Relaxed structures: amorphous SiO2/HfO2 with an oxide layer of 75% Sc and 25% Ce

Each slab has the added oxide between SiO2 below and HfO2 above. Learned potentials melted, quenched and relaxed it. DFT then relaxed only its middle, for up to 12 steps.

A slab (Ce2Hf24O109Sc6Si24), relaxed in r2SCAN:
165
Lattice="10.5 0 0 0 10.5 0 0 0 29" pbc="T T F"
O 3.506 0.895 5.196
O 6.03 0.002 5.323
O 0.724 1.404 5.346
O 8.492 1.073 5.424
O 3.828 8.836 5.635
Si 4.524 10.298 5.859
Si 2.151 1.126 6.079
Si 9.848 1.529 6.204
O 1.508 7.546 6.197
Si 7.138 0.727 6.269
O 4.62 3.964 6.308
O 7.426 4.479 6.252
O 1.972 4.996 6.405
O 9.909 5.659 6.487
O 9.697 3.078 6.61
Si 2.565 8.672 6.679
O 6.497 2.115 6.84
O 1.912 10.171 6.801
Si 6.124 3.7 6.911
Si 0.924 6.165 6.87
O 2.488 2.455 6.975
Si 3.104 3.962 6.976
Si 8.919 4.444 6.958
O 4.598 0.019 7.497
O 9.974 0.565 7.517
O 7.571 10.186 7.452
O 3.237 8.404 8.154
Si 8.942 10.105 8.335
O 3.309 4.565 8.441
O 0.801 6.593 8.44
O 6.092 4.233 8.455
O 8.658 4.427 8.577
O 9.435 8.549 8.569
Si 4.135 9.627 8.782
Si 10.345 7.501 9.404
Si 7.356 4.111 9.471
O 3.151 0.065 9.678
O 8.68 0.287 9.739
O 5.264 8.962 9.724
Si 3.249 4.208 10.027
O 7.588 2.64 10.057
O 3.203 2.609 10.231
O 9.348 6.615 10.285
O 0.695 8.308 10.517
O 1.886 4.922 10.561
Si 2.579 1.19 10.686
Si 7.689 1.17 10.655
O 6.196 0.6 10.774
O 7.383 5.071 10.76
O 0.985 1.339 10.864
O 4.492 4.708 10.95
Si 5.996 9.496 11.079
Si 8.717 5.702 11.441
O 7.443 8.878 11.356
O 9.922 4.511 11.632
Si 1.038 4.963 11.933
O 8.53 1.101 12.042
Sc 10.314 2.336 12.049
Si 1.145 8.089 12.066
O 2.681 8.564 12.066
O 3.146 0.772 12.19
O 5.063 9.432 12.407
Si 4.995 5.04 12.466
O 1.036 6.493 12.476
O 5.643 6.507 12.569
Sc 8.76 9.548 12.632
Si 3.528 9.765 12.745
O 1.427 3.641 12.781
O 8.464 6.362 12.864
O 6.126 3.961 13.049
O 0.245 9.052 13.041
O 3.816 4.931 13.573
O 10.234 1.657 13.857
O 7.679 8.879 14.096
Sc 2.976 3.125 14.166
Ce 6.796 6.844 14.291
O 3.059 9.782 14.285
O 7.642 2.458 14.59
Si 6.31 3.423 14.597
Sc 1.113 10.475 14.884
Si 9.127 1.917 15.038
O 5 2.589 15.082
O 1.964 1.724 15.272
O 4.948 7.464 15.303
O 9.055 0.35 15.523
O 2.298 4.311 15.542
O 6.445 4.761 15.563
O 5.547 10.188 15.604
Sc 3.573 5.888 15.736
Hf 7.436 9.718 15.959
O 9.729 2.902 16.134
Hf 3.755 9.054 16.15
O 2.411 7.275 16.356
O 1.707 9.583 16.445
O 7.794 7.917 16.684
Sc 5.329 1.399 16.944
Hf 1.568 2.958 16.858
O 3.88 0.188 17.419
O 4.457 5.542 17.515
O 6.982 0.224 17.607
O 3.482 2.842 17.584
O 7.033 2.852 17.7
O 0.439 4.382 17.786
Hf 6.332 4.716 17.851
O 8.25 5.211 17.909
O 0.394 1.903 18.133
Hf 1.44 8.168 18.118
Hf 9.106 3.103 18.213
O 3.688 8.399 18.224
O 0.036 9.579 18.324
Hf 8.257 7.286 18.492
O 10.258 6.964 18.684
O 6.398 6.598 18.953
O 2.172 6.565 19.32
O 5.225 1.315 19.375
Hf 3.826 10.169 19.397
Hf 0.442 0.503 19.52
O 8.887 1.325 19.511
Hf 3.74 2.798 19.514
Hf 0.571 5.255 19.52
Ce 4.296 6.562 19.505
Hf 7.214 0.172 19.564
O 2.437 1.227 19.684
O 5.285 4.185 19.731
O 8.313 8.97 19.683
O 2.145 3.98 20.046
O 9.413 4.046 19.974
O 1.992 9.259 19.954
O 5.542 9.262 20.055
O 0.317 5.306 21.648
O 3.802 5.307 21.649
O 7.306 5.306 21.644
O 0.315 0.057 21.652
O 3.81 0.055 21.656
O 7.314 0.056 21.658
O 3.813 2.779 21.849
O 7.318 2.781 21.846
O 0.31 8.031 21.844
O 3.809 8.031 21.85
O 7.311 8.03 21.841
O 0.316 2.78 21.851
Hf 2.064 3.897 22.137
Hf 5.563 3.896 22.13
Hf 9.067 3.895 22.133
Hf 2.059 9.148 22.137
Hf 5.561 9.148 22.14
Hf 9.062 9.148 22.136
Hf 0.316 1.309 23.24
Hf 3.815 1.31 23.24
Hf 7.316 1.313 23.24
Hf 0.309 6.562 23.234
Hf 3.807 6.558 23.234
Hf 7.308 6.56 23.229
O 2.062 0.017 23.612
O 5.564 0.018 23.613
O 9.069 0.017 23.61
O 2.06 5.268 23.61
O 5.557 5.267 23.599
O 9.06 5.269 23.6
O 2.066 2.459 23.667
O 5.567 2.46 23.66
O 9.065 2.46 23.667
O 2.056 7.71 23.663
O 5.561 7.707 23.662
O 9.057 7.71 23.661

A slab (Ce2Hf24O109Sc6Si24), relaxed in r2SCAN:
165
Lattice="10.5 0 0 0 10.5 0 0 0 29" pbc="T T F"
O 4.682 3.587 5.38
O 3.889 1.062 5.464
O 7.399 4.626 5.492
O 5.248 6.187 5.458
O 4.439 8.883 5.554
O 2.062 2.992 5.817
O 0.279 1.008 5.897
Si 5.783 4.693 5.875
Si 3.622 2.554 6.103
O 9.86 3.636 6.068
O 9.553 6.292 6.226
O 8.658 9.953 6.153
Si 5.192 7.603 6.252
Si 4.602 10.347 6.262
O 6.201 0.14 6.429
Si 0.587 2.57 6.389
Si 8.778 4.847 6.393
O 6.732 8.081 6.529
O 0.325 8.695 6.664
Si 10.162 10.208 6.694
Si 7.301 9.563 6.932
Si 10.303 7.266 7.318
O 5.727 4.439 7.468
O 4.367 7.405 7.623
O 3.867 2.398 7.723
O 4.069 10.345 7.807
O 8.222 4.952 7.939
O 1.017 6.368 7.934
O 0.714 2.523 8.005
O 10.142 0.188 8.248
O 7.586 9.566 8.534
Si 6.739 4.906 8.626
O 9.318 7.638 8.562
Si 4.22 1.172 8.749
O 8.72 2.122 8.794
O 5.854 1.394 9.018
Si 10.347 1.604 9.016
Si 4.479 6.776 9.096
O 5.951 6.112 9.34
O 3.12 5.946 9.444
Si 7.259 2.075 9.53
Si 1.485 6.028 9.468
O 6.863 3.662 9.731
O 3.442 1.215 10.145
O 0.938 4.627 10.105
Si 7.926 9.805 10.076
Si 9.682 7.634 10.177
O 4.467 7.991 10.177
O 0.782 7.242 10.327
O 0.262 2.025 10.493
O 9.362 9.216 10.549
O 7.703 0.851 10.636
O 6.858 8.981 10.939
O 8.751 6.652 11.011
Si 0.362 3.547 11.184
Si 5.326 8.638 11.352
Si 4.016 1.061 11.687
O 4.75 10.102 11.722
O 9.408 3.934 11.859
O 5.293 2.01 12.029
O 1.18 3.297 12.525
Sc 8.412 5.681 12.698
O 5.538 7.951 12.745
O 2.932 1.11 12.815
Ce 6.86 0.271 13.118
O 7.734 2.118 13.175
O 6.436 5.282 13.181
Sc 5.759 3.461 13.397
O 9.933 7.161 13.662
Hf 9.656 2.781 13.762
O 0.382 1.162 14.136
Sc 2.248 2.432 14.072
O 3.231 6.61 14.118
O 8.519 9.516 14.098
O 3.964 3.719 14.242
Sc 5.29 6.884 14.331
O 8.727 4.469 14.373
Si 8.905 8.011 14.615
O 7.658 6.984 14.84
O 6.026 0.776 14.936
O 0.658 3.685 14.89
Ce 1.497 6.996 14.906
O 6.262 3.483 15.42
Sc 10.019 0.162 15.532
O 8.83 1.798 15.619
O 5.012 8.45 15.619
O 2.302 8.836 15.595
Hf 7.56 5.031 15.864
O 9.74 8.392 15.989
O 2.793 2.394 16.129
O 5.585 5.768 16.1
Hf 4.133 3.941 16.302
Si 0.778 4.423 16.286
O 10.223 5.678 16.343
O 2.272 5.089 16.368
Si 3.697 8.81 16.427
Hf 6.738 1.808 16.462
O 0.457 0.805 17.272
O 7.96 3.497 17.432
O 3.689 10.136 17.385
O 5.017 2.351 17.528
O 0.424 3.488 17.538
O 3.635 7.465 17.548
O 7.872 0.631 17.641
O 7.728 6.116 17.629
Sc 2.374 1.369 17.755
Hf 9.673 7.167 17.837
O 1.1 7.591 17.919
Hf 9.478 1.964 18.076
Hf 5.673 6.648 18.064
O 4.607 4.804 18.232
O 5.954 8.617 18.689
Si 2.438 7.397 18.769
O 8.818 8.473 18.887
O 2.49 3.252 19.023
Hf 7.9 4.575 19.328
Hf 7.789 10.023 19.344
Hf 0.924 4.381 19.423
Hf 4.436 9.846 19.353
Hf 4.593 3.095 19.456
O 9.818 5.886 19.478
O 3.305 1.04 19.608
O 9.625 3.347 19.617
O 2.348 6.005 19.607
O 9.389 0.756 19.695
O 2.934 8.558 19.737
O 6.064 0.574 19.818
O 6.491 3.289 19.763
O 6.416 6.032 19.79
O 0.972 4.742 21.426
O 4.47 4.742 21.425
O 7.966 4.744 21.428
O 0.981 9.992 21.422
O 4.482 9.992 21.426
O 7.977 9.994 21.422
O 0.974 2.022 21.616
O 4.475 2.02 21.622
O 7.974 2.024 21.619
O 0.975 7.271 21.62
O 4.477 7.271 21.622
O 7.976 7.272 21.621
Hf 2.724 0.908 21.905
Hf 6.225 0.907 21.909
Hf 9.724 0.909 21.901
Hf 2.725 6.158 21.906
Hf 6.224 6.157 21.91
Hf 9.724 6.158 21.908
Hf 0.972 3.493 23.009
Hf 4.471 3.495 23.011
Hf 7.971 3.494 23.012
Hf 0.978 8.746 23.008
Hf 4.479 8.745 23.012
Hf 7.978 8.745 23.009
O 2.719 2.35 23.431
O 6.223 2.347 23.436
O 9.724 2.346 23.433
O 2.72 4.793 23.383
O 6.215 4.789 23.386
O 9.717 4.789 23.382
O 2.727 7.601 23.431
O 6.229 7.597 23.437
O 9.728 7.599 23.436
O 2.729 10.043 23.383
O 6.23 10.041 23.385
O 9.727 10.041 23.375

A slab (Ce2Hf24O109Sc6Si24), relaxed in r2SCAN:
165
Lattice="10.5 0 0 0 10.5 0 0 0 29" pbc="T T F"
O 6.951 3.549 5.304
O 6.337 0.711 5.374
O 8.089 6.135 5.63
O 4.456 2.57 5.675
O 9.718 8.455 5.686
Si 6.037 2.273 5.815
O 1.895 8.942 5.838
O 7.079 8.586 5.856
O 0.237 0.528 5.981
Si 8.378 7.651 6.222
O 2.039 2.406 6.311
Si 7.242 4.876 6.276
Si 0.393 9.435 6.28
O 4.548 9.423 6.345
Si 6.135 9.835 6.295
O 3.613 6.975 6.365
O 5.799 5.492 6.67
Si 3.227 8.515 6.693
O 9.952 2.892 6.802
Si 0.662 1.818 6.887
Si 3.451 2.865 6.93
O 3.433 4.455 7.212
Si 4.321 5.8 7.236
O 6.229 2.314 7.413
O 8.01 4.345 7.621
O 8.595 7.397 7.809
O 6.647 10.227 7.793
O 0.296 9.447 7.893
Si 8.977 3.139 8.085
O 3.767 2.085 8.348
O 2.76 8.645 8.267
Si 6.831 1.205 8.414
O 0.946 1.65 8.498
O 8.358 1.677 8.516
O 4.397 6.359 8.732
Si 1.286 8.733 8.954
O 0.512 7.299 9.131
Si 9.346 7.52 9.213
O 9.709 3.567 9.48
O 5.817 1.238 9.705
Si 4.311 1.871 9.847
Si 1.387 0.871 9.909
O 8.835 6.252 10.05
O 8.858 8.866 10.015
O 1.304 9.764 10.156
Si 4.135 6.394 10.337
O 2.943 1.107 10.421
O 2.554 5.974 10.448
O 0.27 1.455 10.891
Si 10.288 2.995 10.893
O 4.41 2.962 11.021
O 5.255 5.422 11.04
O 1.27 3.74 11.103
O 4.252 7.804 11.154
O 6.52 8.974 11.381
Si 1.575 5.28 11.523
Si 8.156 9.014 11.504
Si 9.015 6.213 11.649
O 0.124 5.922 11.91
O 7.799 5.225 12.081
O 9.366 3.195 12.157
Si 6.221 5.494 12.347
O 8.721 7.671 12.292
Si 5.352 8.29 12.287
O 8.449 10.312 12.36
Ce 3.241 2.449 12.765
O 2.58 5.141 12.815
O 6.084 6.983 12.917
O 2.007 0.789 13.137
O 5.756 4.599 13.634
O 4.816 8.934 13.668
O 4.722 1.631 13.899
O 0.023 9.442 13.946
Sc 9.163 3.087 14.078
Si 0.951 0.27 14.22
Sc 8.625 0.071 14.278
O 10.276 1.402 14.423
O 0.27 4.469 14.434
O 7.637 1.846 14.585
Hf 2.133 5.206 14.724
O 8.083 4.91 14.845
O 2.623 3.256 15.012
Si 6.455 4.951 15.121
Hf 5.857 1.646 15.463
O 1.112 6.766 15.483
Sc 5.419 8.369 15.531
O 1.69 10.222 15.585
O 6.078 6.422 15.725
O 6.506 10.171 15.696
Sc 0.166 8.578 15.755
Hf 9.844 5.312 15.947
O 5.98 3.653 16.017
O 9.09 9.822 16.155
O 3.326 5.391 16.387
O 9.085 7.104 16.418
O 9.222 3.523 16.599
O 4.155 1.337 17.045
O 3.893 8.503 17.019
Ce 2.82 3.205 17.157
O 0.924 4.917 17.363
Sc 2.66 10.259 17.352
Sc 2.639 6.895 17.52
Hf 7.753 10.203 17.546
O 6.633 1.535 17.58
O 1.238 8.523 17.602
O 6.46 8.456 17.593
O 1.526 1.503 17.684
Hf 8.001 3.06 18.047
O 7.164 5.039 18.04
Hf 7.857 6.987 18.013
O 9.008 1.156 18.336
O 8.796 8.821 18.667
O 4.282 3.401 18.824
O 4.204 6.603 18.89
Hf 5.198 1.415 19.072
O 9.466 6.457 19.108
Hf 5.117 8.521 19.123
O 3.968 10.226 19.136
Hf 0.242 1.612 19.201
Hf 5.494 5.011 19.231
Hf 0.299 4.946 19.265
Hf 0.126 8.353 19.256
O 9.465 3.427 19.351
O 1.47 6.728 19.624
O 6.499 10.266 19.562
O 6.6 3.143 19.709
O 1.497 3.275 19.682
O 6.578 6.876 19.728
O 0.979 10.227 19.681
O 0.169 1.499 21.322
O 5.418 1.5 21.329
O 0.169 5 21.323
O 5.419 4.999 21.329
O 0.17 8.499 21.324
O 5.42 8.498 21.328
O 2.697 1.494 21.524
O 7.945 1.494 21.524
O 2.697 4.995 21.522
O 7.945 4.995 21.523
O 2.698 8.495 21.52
O 7.947 8.494 21.524
Hf 1.584 3.244 21.807
Hf 6.833 3.245 21.813
Hf 1.584 6.744 21.806
Hf 6.833 6.744 21.813
Hf 1.585 10.244 21.808
Hf 6.834 10.243 21.813
Hf 4.17 1.493 22.913
Hf 9.422 1.494 22.908
Hf 4.169 4.994 22.913
Hf 9.421 4.994 22.909
Hf 4.169 8.493 22.912
Hf 9.422 8.492 22.91
O 0.216 3.246 23.279
O 3.024 3.245 23.335
O 5.465 3.246 23.287
O 8.276 3.245 23.335
O 0.217 6.747 23.281
O 3.023 6.744 23.334
O 5.465 6.747 23.287
O 8.276 6.743 23.337
O 0.216 10.248 23.28
O 3.025 10.244 23.335
O 5.465 10.246 23.285
O 8.276 10.244 23.336

A slab (Ce2Hf24O109Sc6Si24), relaxed in r2SCAN:
165
Lattice="10.5 0 0 0 10.5 0 0 0 29" pbc="T T F"
O 7.549 8.555 5.252
O 9.002 6.321 5.433
O 10.416 8.448 5.388
O 5.518 10.246 5.596
O 6.22 2.295 5.783
Si 8.935 7.883 5.793
O 3.552 1.296 5.893
O 8.865 1.651 5.976
O 2.024 6.709 6.045
O 2.268 9.375 6.005
O 0.997 1.225 6.121
O 8.237 4.099 6.243
O 0.493 4.634 6.191
Si 5.123 1.172 6.273
Si 1.264 8.144 6.292
Si 6.49 9.203 6.33
Si 2.34 0.419 6.527
Si 7.66 2.62 6.495
Si 9.44 5.14 6.461
Si 10.136 1.412 6.946
Si 1.809 5.321 6.912
O 3.163 4.462 7.214
O 5.609 8.139 7.186
O 8.773 8.165 7.401
O 7.305 10.165 7.379
O 9.89 0.076 7.825
O 0.75 8.021 7.841
O 5.156 1.197 7.911
O 9.471 5.821 7.939
O 10.246 2.674 7.975
O 2.434 0.303 8.137
O 7.465 2.416 8.099
Si 8.641 9.618 8.103
O 1.423 5.681 8.465
O 5.323 3.706 8.611
Si 4.047 4.688 8.606
O 4.529 6.225 8.617
Si 0.167 6.698 8.637
Si 5.025 7.752 8.662
Si 6.013 2.256 8.808
O 3.753 8.69 9.078
Si 2.946 10.1 9.479
Si 10.151 2.7 9.621
O 8.537 9.551 9.732
O 6.112 7.9 9.845
O 3.26 3.915 9.852
O 1.166 2.414 10.068
O 3.453 1.025 10.237
O 9.282 1.488 10.207
O 6.299 1.584 10.2
O 0.095 6.963 10.218
O 9.52 4.055 10.287
O 1.761 9.547 10.419
Si 2.708 2.506 10.477
Si 8.943 0.103 10.93
Si 5.645 8.202 11.373
Si 6.182 0.813 11.6
O 5.467 9.823 11.584
Si 8.828 4.521 11.714
Si 0.508 6.547 11.742
O 7.262 4.846 11.761
O 4.21 7.62 11.774
Si 1.173 9.516 11.927
O 10.149 10.062 11.854
O 7.717 0.361 11.974
O 2.71 2.605 12.101
O 1.751 5.601 12.222
O 9.649 5.864 12.299
O 1.058 7.941 12.435
O 5.311 1.716 12.543
O 6.702 7.634 12.475
O 9.19 3.424 12.86
O 2.127 10.268 12.96
Sc 3.563 1.101 13.302
O 4.17 5.06 13.328
Sc 6.202 5.587 13.273
Sc 3.19 6.886 13.27
Sc 2.502 4.05 13.386
Ce 6.247 8.889 14.381
O 4.871 0.138 14.507
O 5.173 7.054 14.502
O 0.925 4.063 14.703
Hf 9.337 4.058 14.709
O 7.669 5.336 14.79
O 2.846 2.31 14.948
O 5.663 2.685 15.107
O 2.523 6.981 15.172
O 7.239 0.412 15.311
O 8.13 8.385 15.287
Si 5.79 1.126 15.458
O 9.607 2.301 15.627
Hf 1.064 2.292 16.001
O 9.949 5.571 16.032
Sc 1.497 5.681 16.263
O 3.498 4.984 16.448
Hf 8.315 6.658 16.373
Sc 4.364 6.916 16.388
O 4.925 8.878 16.372
Hf 4.356 3.212 16.558
Ce 8.987 10.136 16.593
O 0.908 0.51 16.939
O 5.045 1.055 16.933
O 6.429 6.806 17.133
O 9.636 8.12 17.328
O 1.211 3.64 17.416
O 5.864 3.8 17.623
O 7.158 10.072 17.835
O 1.517 6.763 18.017
Hf 4.931 9.791 18.079
O 8.446 6.066 18.448
O 3.56 2.778 18.499
O 4.353 7.436 18.534
O 9.526 0.148 18.691
O 3.068 10.05 18.655
Hf 1.182 0.004 18.905
Hf 6.667 6.971 19.113
Hf 10.049 7.069 19.132
Hf 1.831 3.646 19.312
Hf 5.287 3.4 19.413
Hf 2.776 6.884 19.566
O 3.276 5.026 19.698
O 8.393 8.286 19.72
Hf 7.848 10.183 19.699
O 1.127 1.78 19.82
O 0.885 8.611 19.835
O 6 8.931 19.799
O 6.182 1.652 19.864
O 0.647 5.32 19.88
O 6.046 5.265 19.918
O 4.498 3.471 21.512
O 9.75 3.474 21.502
O 4.499 6.968 21.512
O 9.751 6.967 21.502
O 4.503 10.468 21.51
O 9.754 10.466 21.502
O 1.778 3.463 21.704
O 7.025 3.467 21.707
O 1.778 6.963 21.706
O 7.027 6.966 21.708
O 1.78 10.463 21.701
O 7.028 10.466 21.703
Hf 0.668 1.712 21.986
Hf 5.915 1.715 21.996
Hf 0.664 5.213 21.989
Hf 5.913 5.217 21.997
Hf 0.668 8.712 21.987
Hf 5.916 8.716 21.995
Hf 3.249 3.462 23.096
Hf 8.503 3.466 23.09
Hf 3.25 6.962 23.096
Hf 8.504 6.964 23.091
Hf 3.25 10.462 23.093
Hf 8.504 10.464 23.088
O 2.103 1.711 23.517
O 4.546 1.716 23.467
O 7.358 1.715 23.517
O 9.798 1.718 23.456
O 2.103 5.21 23.519
O 4.543 5.217 23.47
O 7.356 5.216 23.52
O 9.796 5.218 23.463
O 2.103 8.714 23.518
O 4.546 8.715 23.467
O 7.357 8.717 23.518
O 9.798 8.714 23.458

A slab (Ce2Hf24O109Sc6Si24), relaxed in r2SCAN:
165
Lattice="10.5 0 0 0 10.5 0 0 0 29" pbc="T T F"
O 5.884 4.93 5.269
O 6.747 2.186 5.355
O 7.482 9.965 5.421
O 4.007 6.961 5.553
O 6.456 7.503 5.567
O 4.28 2.982 5.718
O 2.395 1.121 5.837
O 2.08 8.963 5.761
Si 5.82 3.424 5.925
O 1.711 3.65 5.921
O 1.597 6.34 5.891
Si 5.43 6.338 5.996
Si 7.099 0.85 6.221
Si 2.645 7.499 6.243
Si 7.484 8.54 6.233
O 9.919 5.189 6.34
O 8.898 7.745 6.279
Si 2.865 2.581 6.358
Si 1.023 4.974 6.532
Si 1.762 10.338 6.592
O 0.201 0.15 6.921
O 5.765 0.5 7.121
O 8.332 1.097 7.241
Si 9.241 6.435 7.17
O 6.34 3.605 7.465
O 5.428 6.012 7.612
O 2.886 7.628 7.847
O 7.07 8.876 7.781
O 7.943 5.783 7.861
O 3.097 2.569 7.957
O 2.472 10.2 8.035
Si 9.657 0.679 8.052
O 1.308 4.886 8.134
Si 6.574 5.019 8.248
O 10.321 6.966 8.291
Si 6.027 9.979 8.371
O 10.076 2.051 8.846
Si 3.154 8.936 8.769
O 4.735 9.194 8.899
O 9.46 10.006 9.158
Si 0.516 5.802 9.252
O 6.749 0.317 9.521
Si 3.351 2.431 9.511
O 4.284 3.655 9.926
O 6.385 5.081 9.873
O 4.006 1.053 10.055
O 1.896 2.658 10.146
O 9.717 5.37 10.149
O 1.686 6.237 10.235
O 2.462 8.819 10.181
Si 0.433 2.089 10.286
O 7.655 2.664 10.487
Si 7.224 1.167 10.801
Si 5.088 4.683 10.836
Si 9.712 10.088 10.772
O 0.524 0.582 10.945
Sc 8.561 7.263 10.886
O 4.125 5.923 11.232
O 7.104 8.378 11.426
O 10.081 8.653 11.383
O 8.498 0.387 11.467
O 10.374 3.09 11.492
Sc 8.514 4.136 11.466
Si 4.435 0.675 11.602
Si 2.529 6.048 11.592
O 5.983 1.109 11.845
Sc 1.993 9.05 11.997
O 7.897 5.925 12.077
O 4.326 9.63 12.08
O 5.556 3.979 12.197
O 2.02 4.638 12.263
O 3.413 1.583 12.473
O 2.235 7.249 12.59
Si 0.634 3.98 12.743
Hf 6.121 8.694 13.079
O 9.975 4.926 13.291
O 7.786 3.531 13.441
Si 6.174 3.63 13.658
O 0.934 2.925 13.925
O 2.24 9.82 13.931
Sc 8.031 5.697 14.076
O 6.99 10.118 14.11
O 6.953 7.344 14.31
O 4.431 7.972 14.283
O 5.459 2.377 14.377
Ce 2.739 1.629 14.462
O 6.058 4.942 14.608
Si 3.441 9.148 14.813
O 4.409 10.454 15.044
Hf 6.223 0.816 15.364
Sc 5.225 6.498 15.582
Ce 9.854 3.12 15.738
O 8.671 5.081 16.009
O 7.931 1.801 16.077
O 0.731 1.737 16.155
O 2.876 8.729 16.237
O 3.358 2.087 16.317
O 3.724 5.697 16.452
O 6.123 0.398 17.483
O 6.39 6.666 17.459
O 1.027 3.822 17.628
O 6.344 3.685 17.834
Hf 7.757 5.183 17.807
Hf 2.105 1.859 17.852
O 1.019 10.474 17.874
O 8.932 3.365 18.047
Sc 2.621 5.288 17.958
O 1.516 7.127 18.008
Hf 7.449 1.906 18.066
Hf 2.42 8.991 18.098
O 3.395 0.412 18.685
O 3.364 3.28 18.716
O 4.253 8.55 18.804
O 9.3 5.642 19.017
O 9.399 8.659 19.037
O 8.734 1.03 19.201
O 4.145 5.669 19.3
Hf 5.57 7.115 19.303
Hf 5.233 10.42 19.275
Hf 5.075 3.836 19.421
Hf 10.479 3.792 19.353
Hf 0.091 7.148 19.406
Hf 10.27 10.377 19.422
O 0.95 1.968 19.729
O 6.101 1.856 19.759
O 6.656 5.353 19.845
O 1.225 5.296 19.905
O 1.333 8.867 19.943
O 6.482 8.885 19.899
O 0.035 0.122 21.511
O 5.287 0.119 21.513
O 0.032 3.609 21.521
O 5.282 3.609 21.515
O 0.034 7.108 21.51
O 5.285 7.109 21.508
O 2.56 0.112 21.701
O 7.81 0.116 21.709
O 2.556 3.608 21.715
O 7.807 3.612 21.718
O 2.556 7.106 21.699
O 7.807 7.114 21.706
Hf 1.44 1.859 22
Hf 6.692 1.863 22.003
Hf 1.439 5.356 22
Hf 6.692 5.362 21.997
Hf 1.444 8.86 21.988
Hf 6.694 8.864 21.996
Hf 4.026 0.109 23.092
Hf 9.279 0.113 23.095
Hf 4.027 3.607 23.097
Hf 9.276 3.611 23.104
Hf 4.025 7.107 23.087
Hf 9.276 7.112 23.093
O 0.068 1.859 23.474
O 2.876 1.855 23.526
O 5.316 1.861 23.472
O 8.128 1.862 23.531
O 0.066 5.364 23.471
O 2.877 5.362 23.523
O 5.316 5.361 23.464
O 8.126 5.367 23.525
O 0.068 8.864 23.455
O 2.877 8.857 23.513
O 5.315 8.86 23.459
O 8.129 8.863 23.524
